Relaxed crystal structures

Sc3IrB7 (Cmcm), relaxed in r2SCAN:
{"group": "Cmcm", "cell": {"a": 3.335, "b": 14.902, "c": 9.017}, "sites": [["Sc", "4c", 0, 0.2506, 0.25], ["Sc", "8f", 0, 0.1082, 0.5568], ["Ir", "4c", 0, 0.0511, 0.25], ["B", "4c", 0, 0.4435, 0.25], ["B", "8f", 0, 0.272, 0.5328], ["B", "8f", 0, 0.3657, 0.6505], ["B", "8f", 0, 0.4836, 0.5936]]}

Tb3ReB7 (Cmcm), relaxed in r2SCAN:
{"group": "Cmcm", "cell": {"a": 3.551, "b": 15.856, "c": 9.37}, "sites": [["Tb", "4c", 0, 0.2417, 0.25], ["Tb", "8f", 0, 0.1046, 0.5602], ["Re", "4c", 0, 0.0535, 0.25], ["B", "4c", 0, 0.4587, 0.25], ["B", "8f", 0, 0.2733, 0.5336], ["B", "8f", 0, 0.3684, 0.6509], ["B", "8f", 0, 0.4788, 0.5964]]}

Sc3RuB7 (Cmcm), relaxed in r2SCAN:
{"group": "Cmcm", "cell": {"a": 3.35, "b": 14.869, "c": 8.981}, "sites": [["Sc", "4c", 0, 0.2466, 0.25], ["Sc", "8f", 0, 0.1067, 0.5573], ["Ru", "4c", 0, 0.0513, 0.25], ["B", "4c", 0, 0.4459, 0.25], ["B", "8f", 0, 0.2719, 0.5334], ["B", "8f", 0, 0.3668, 0.6502], ["B", "8f", 0, 0.483, 0.5938]]}

Ho3IrB7 (Cmcm), relaxed in r2SCAN:
{"group": "Cmcm", "cell": {"a": 3.474, "b": 15.634, "c": 9.326}, "sites": [["Ho", "4c", 0, 0.2477, 0.25], ["Ho", "8f", 0, 0.1069, 0.5596], ["Ir", "4c", 0, 0.053, 0.25], ["B", "4c", 0, 0.4546, 0.25], ["B", "8f", 0, 0.2728, 0.5339], ["B", "8f", 0, 0.3671, 0.6517], ["B", "8f", 0, 0.4798, 0.5963]]}

Tb3FeB7 (Cmcm), relaxed in r2SCAN:
{"group": "Cmcm", "cell": {"a": 3.422, "b": 15.77, "c": 9.339}, "sites": [["Tb", "4c", 0, 0.2432, 0.25], ["Tb", "8f", 0, 0.1044, 0.5605], ["Fe", "4c", 0, 0.055, 0.25], ["B", "4c", 0, 0.4613, 0.25], ["B", "8f", 0, 0.2728, 0.5322], ["B", "8f", 0, 0.37, 0.6537], ["B", "8f", 0, 0.4774, 0.6005]]}

Sc3ReB7 (Cmcm), relaxed in r2SCAN:
{"group": "Cmcm", "cell": {"a": 3.349, "b": 14.955, "c": 9.054}, "sites": [["Sc", "4c", 0, 0.245, 0.25], ["Sc", "8f", 0, 0.1065, 0.5569], ["Re", "4c", 0, 0.0511, 0.25], ["B", "4c", 0, 0.4448, 0.25], ["B", "8f", 0, 0.2715, 0.5333], ["B", "8f", 0, 0.3656, 0.6484], ["B", "8f", 0, 0.4832, 0.592]]}

Tb3OsB7 (Cmcm), relaxed in r2SCAN:
{"group": "Cmcm", "cell": {"a": 3.533, "b": 15.777, "c": 9.351}, "sites": [["Tb", "4c", 0, 0.2442, 0.25], ["Tb", "8f", 0, 0.1056, 0.5604], ["Os", "4c", 0, 0.0546, 0.25], ["B", "4c", 0, 0.4582, 0.25], ["B", "8f", 0, 0.2726, 0.535], ["B", "8f", 0, 0.3685, 0.651], ["B", "8f", 0, 0.4785, 0.5974]]}
